Relaxed structures: ZnN6

In ZnN6, one Zn atom in 4 was replaced by Fe, As or Tl. All runs used one cell of 28 atoms, in which the atoms and the lattice relaxed.

ZnN6 (C2), relaxed in PBEsol:
{"group": "C2", "cell": {"a": 11.045, "b": 5.579, "c": 7.108, "beta": 115.36}, "sites": [["N", "2a", 0, 0.4289, 0], ["N", "2a", 0, 0.6332, 0], ["N", "2a", 0, 0.8527, 0], ["N", "2b", 0, 0.1703, 0.5], ["N", "4c", 0.0834, 0.1799, 0.6711], ["N", "4c", 0.1615, 0.6616, 0.5], ["N", "4c", 0.1926, 0.6795, 0.6747], ["N", "4c", 0.2232, 0.7041, 0.8604], ["Zn", "4c", 0.1408, 0.9987, 0.9308]]}

ZnN6 (started in C2), relaxed in HSEsol:
28
Lattice="-5.5127 -2.8026 0.0971 -2.5042 2.8052 -6.3699 3.0095 -5.6045 -6.4637" pbc="T T T"
N -2.366 -4.461 -11.885
N -2.576 -4.598 -10.7
N -1.39 -1.801 -10.688
N -2.753 -4.703 -9.595
N 0.753 -4.701 -9.606
N -0.999 -1.847 -9.601
N -4.76 -1.898 -9.511
N 0.578 -4.599 -8.5
N -0.608 -1.804 -8.514
N -4.935 -1.796 -8.405
N 0.368 -4.464 -7.315
N -5.145 -1.661 -7.22
Zn -0.738 -2.823 -6.839
Zn -6.251 -0.02 -6.744
N -2.503 -5.957 -6.368
N -2.504 -4.835 -6.368
N -2.504 -3.62 -6.368
N -2.504 -0.351 -6.37
N -2.504 0.771 -6.37
N -2.504 1.986 -6.37
Zn 1.244 -5.626 -5.992
Zn -4.269 -2.823 -5.897
N 0.138 -1.66 -5.517
N -0.073 -1.797 -4.332
N -4.399 -1.803 -4.222
N -0.249 -1.902 -3.227
N -4.008 -1.848 -3.136
N -3.617 -1.806 -2.049

Fe substituting for Zn in ZnN6 (C2), 1 in 4, spin-polarized, relaxed in PBEsol:
28
Lattice="-5.5759 -2.774 0.0447 -2.5816 2.7473 -6.4945 2.9057 -5.3998 -6.4716" pbc="T T T"
N -2.622 -4.292 -12.045
N -1.544 -1.622 -10.87
N -2.846 -4.419 -10.849
N -1.196 -1.772 -9.755
N -3.03 -4.513 -9.726
N 0.722 -4.478 -9.655
N -4.873 -1.887 -9.658
N -0.872 -1.812 -8.633
N 0.511 -4.382 -8.536
N -5.055 -1.783 -8.535
N 0.237 -4.25 -7.35
N -5.28 -1.635 -7.343
Fe -0.911 -2.609 -6.894
Zn -6.448 -0.003 -6.914
N -2.645 -5.904 -6.535
N -2.631 -4.763 -6.497
N -2.574 -0.467 -6.485
N -2.591 0.676 -6.497
N -2.612 1.897 -6.508
N -2.612 -3.541 -6.447
Zn 1.107 -5.416 -6.018
Zn -4.359 -2.7 -5.98
N 0.062 -1.553 -5.549
N -4.451 -1.71 -4.302
N -0.124 -1.685 -4.347
N -4.057 -1.794 -3.202
N -0.278 -1.783 -3.219
N -3.658 -1.771 -2.102

Fe substituting for Zn in ZnN6 (C2), 1 in 4, spin-polarized, relaxed in r2SCAN:
28
Lattice="-5.5862 -2.8076 0.1052 -2.5104 2.7708 -6.4107 2.9738 -5.4499 -6.4488" pbc="T T T"
N -2.483 -4.361 -11.89
N -1.456 -1.645 -10.779
N -2.687 -4.467 -10.692
N -1.083 -1.767 -9.675
N -2.85 -4.542 -9.571
N 0.747 -4.532 -9.63
N -4.809 -1.88 -9.549
N -0.726 -1.79 -8.568
N 0.547 -4.446 -8.514
N -5.001 -1.8 -8.432
N 0.288 -4.329 -7.329
N -5.241 -1.68 -7.243
Fe -0.848 -2.647 -6.803
Zn -6.386 -0.04 -6.771
N -2.598 -5.945 -6.463
N -2.589 -4.811 -6.426
N -2.578 -3.592 -6.38
N -2.511 -0.454 -6.425
N -2.527 0.682 -6.42
N -2.547 1.9 -6.416
Zn 1.151 -5.506 -6
Zn -4.317 -2.755 -5.878
N 0.145 -1.572 -5.45
N -4.409 -1.712 -4.217
N -0.024 -1.692 -4.249
N -4.018 -1.8 -3.122
N -0.16 -1.78 -3.124
N -3.619 -1.784 -2.027

Fe substituting for Zn in ZnN6 (C2), 1 in 4, spin-polarized, relaxed in HSEsol:
28
Lattice="-5.6019 -2.8101 0.0755 -2.5479 2.7633 -6.4835 2.9398 -5.4397 -6.493" pbc="T T T"
N -2.574 -4.34 -12.044
N -2.771 -4.465 -10.854
N -1.476 -1.684 -10.873
N -1.133 -1.784 -9.769
N -2.934 -4.559 -9.746
N 0.722 -4.546 -9.644
N -4.84 -1.903 -9.581
N -0.8 -1.805 -8.667
N 0.513 -4.447 -8.543
N -5.041 -1.802 -8.48
N 0.255 -4.318 -7.367
N -5.283 -1.663 -7.301
Fe -0.897 -2.642 -6.875
Zn -6.437 -0.032 -6.872
N -2.655 -5.907 -6.549
N -2.647 -4.785 -6.507
N -2.64 -3.573 -6.456
N -2.539 -0.418 -6.521
N -2.561 0.706 -6.511
N -2.586 1.916 -6.501
Zn 1.117 -5.49 -6.045
Zn -4.379 -2.755 -5.943
N 0.098 -1.563 -5.519
N -4.417 -1.743 -4.268
N -0.06 -1.7 -4.326
N -4.054 -1.823 -3.174
N -0.187 -1.805 -3.214
N -3.684 -1.814 -2.08

Fe substituting for Zn in ZnN6 (C2), 1 in 4, spin-polarized, relaxed in HSE06:
28
Lattice="-5.6617 -2.9017 0.09 -2.5653 2.8661 -6.5576 3.0154 -5.6755 -6.6033" pbc="T T T"
N -2.539 -4.523 -12.24
N -2.757 -4.661 -11.051
N -1.459 -1.82 -11.007
N -2.943 -4.768 -9.946
N -1.127 -1.922 -9.898
N 0.805 -4.761 -9.733
N -4.844 -1.988 -9.636
N -0.807 -1.942 -8.79
N 0.585 -4.651 -8.634
N -5.057 -1.87 -8.536
N 0.319 -4.514 -7.456
N -5.306 -1.718 -7.355
Fe -0.832 -2.814 -6.986
Zn -6.455 -0.049 -6.951
N -2.651 -6.017 -6.628
N -2.645 -4.894 -6.587
N -2.567 -0.303 -6.584
N -2.577 0.822 -6.577
N -2.59 2.04 -6.569
N -2.635 -3.675 -6.539
Zn 1.171 -5.733 -6.132
Zn -4.413 -2.88 -6.007
N 0.126 -1.643 -5.641
N -0.058 -1.79 -4.447
N -4.462 -1.869 -4.304
N -0.213 -1.906 -3.338
N -4.097 -1.943 -3.208
N -3.726 -1.927 -2.111

As substituting for Zn in ZnN6 (C2), 1 in 4, spin-polarized, relaxed in PBEsol:
28
Lattice="-5.3886 -2.7179 0.727 -1.8833 3.0604 -6.3981 3.8669 -5.8186 -6.9402" pbc="T T T"
N -0.771 -4.374 -12.052
N 0.462 -1.691 -11.04
N -1.087 -4.377 -10.874
N 1.89 -4.679 -9.926
N 0.726 -1.724 -9.908
N -1.372 -4.354 -9.767
N 1.697 -4.753 -8.79
N 0.981 -1.689 -8.749
N -4.129 -1.466 -8.06
N 1.426 -4.751 -7.615
As -0.443 -2.591 -7.507
N -4.438 -1.444 -6.877
Zn 2.229 -5.857 -6.278
Zn -5.53 0.184 -6.346
N -1.797 2.147 -6.282
N 0.62 -1.777 -6.103
N -1.797 0.939 -6.081
N -1.843 -3.457 -5.981
N -1.669 -4.669 -5.898
N -1.822 -0.185 -5.889
N -1.46 -5.788 -5.836
Zn -3.633 -2.734 -5.622
N 0.358 -2.047 -4.93
N -4.139 -1.883 -3.928
N 0.173 -2.25 -3.826
N -1.978 -4.522 -2.772
N -3.896 -1.934 -2.783
N -3.676 -1.884 -1.637

As substituting for Zn in ZnN6 (C2), 1 in 4, spin-polarized, relaxed in r2SCAN:
28
Lattice="-5.3742 -2.7086 0.7521 -1.8147 3.0041 -6.319 3.9264 -5.8884 -6.9979" pbc="T T T"
N -0.646 -4.537 -12.019
N 0.558 -1.793 -10.984
N -0.991 -4.574 -10.852
N 1.96 -4.767 -9.936
N 0.861 -1.808 -9.865
N -1.308 -4.591 -9.761
N 1.772 -4.832 -8.805
N 1.145 -1.761 -8.72
N -4.069 -1.512 -8.042
N 1.512 -4.824 -7.634
As -0.366 -2.61 -7.477
N -4.385 -1.511 -6.866
Zn 2.282 -5.953 -6.286
Zn -5.468 0.111 -6.28
N -1.739 2.062 -6.203
N 0.725 -1.847 -6.073
N -1.737 -3.481 -5.957
N -1.735 0.86 -5.995
N -1.564 -4.693 -5.887
N -1.358 -5.806 -5.835
N -1.759 -0.257 -5.793
Zn -3.536 -2.768 -5.589
N 0.443 -2.093 -4.901
N -4.117 -1.873 -3.926
N 0.244 -2.272 -3.804
N -1.981 -4.498 -2.825
N -3.888 -1.91 -2.781
N -3.684 -1.849 -1.637

As substituting for Zn in ZnN6 (C2), 1 in 4, spin-polarized, relaxed in HSE06:
28
Lattice="-5.4991 -2.7738 0.7124 -1.9872 3.1886 -6.5097 3.9988 -6.1122 -7.0611" pbc="T T T"
N -0.812 -4.599 -12.336
N -1.146 -4.596 -11.168
N 0.512 -1.945 -11.209
N -1.449 -4.575 -10.084
N 0.716 -1.896 -10.084
N 1.924 -4.922 -10.023
N 1.799 -4.992 -8.892
N 0.929 -1.791 -8.928
N -4.263 -1.503 -8.159
N 1.616 -4.991 -7.713
As -0.47 -2.639 -7.679
N -4.565 -1.468 -6.982
Zn -5.689 0.184 -6.481
Zn 2.341 -6.218 -6.432
N -1.871 2.216 -6.379
N 0.574 -1.816 -6.289
N -1.859 1.02 -6.154
N -1.928 -3.489 -6.096
N -1.702 -4.678 -5.948
N -1.87 -0.085 -5.947
N -1.439 -5.765 -5.83
Zn -3.743 -2.795 -5.742
N 0.356 -2.15 -5.128
N 0.21 -2.409 -4.048
N -4.235 -2.024 -3.98
N -3.989 -2.074 -2.848
N -2.014 -4.701 -2.744
N -3.764 -2.044 -1.715

Tl substituting for Zn in ZnN6 (C2), 1 in 4, spin-polarized, relaxed in PBEsol:
28
Lattice="-5.8134 -2.9613 0.0812 -2.5627 2.7663 -6.4754 3.0607 -5.7439 -6.6582" pbc="T T T"
N -2.521 -4.743 -12.216
N -1.566 -2.011 -11.204
N -2.625 -4.822 -10.998
N -0.956 -1.9 -10.199
N -2.693 -4.862 -9.86
N -4.798 -1.926 -9.48
N -0.36 -1.714 -9.207
N 0.639 -4.983 -8.938
N -5.09 -1.889 -8.378
N 0.452 -4.892 -7.744
N -5.432 -1.817 -7.204
Tl -0.913 -2.902 -7.119
Zn -6.596 -0.189 -6.769
N -2.563 -0.483 -6.614
N -3.04 -3.947 -6.476
N -2.536 0.656 -6.547
N -2.544 1.877 -6.469
N -2.819 -6.298 -6.442
N -2.948 -5.157 -6.448
Zn 1.229 -5.933 -6.3
Zn -4.622 -2.967 -5.829
N 0.065 -1.546 -5.359
N -4.538 -1.87 -4.229
N -0.225 -1.773 -4.203
N -2.284 0.718 -3.419
N -4.227 -1.977 -3.104
N -0.498 -1.997 -3.11
N -3.901 -1.965 -1.981
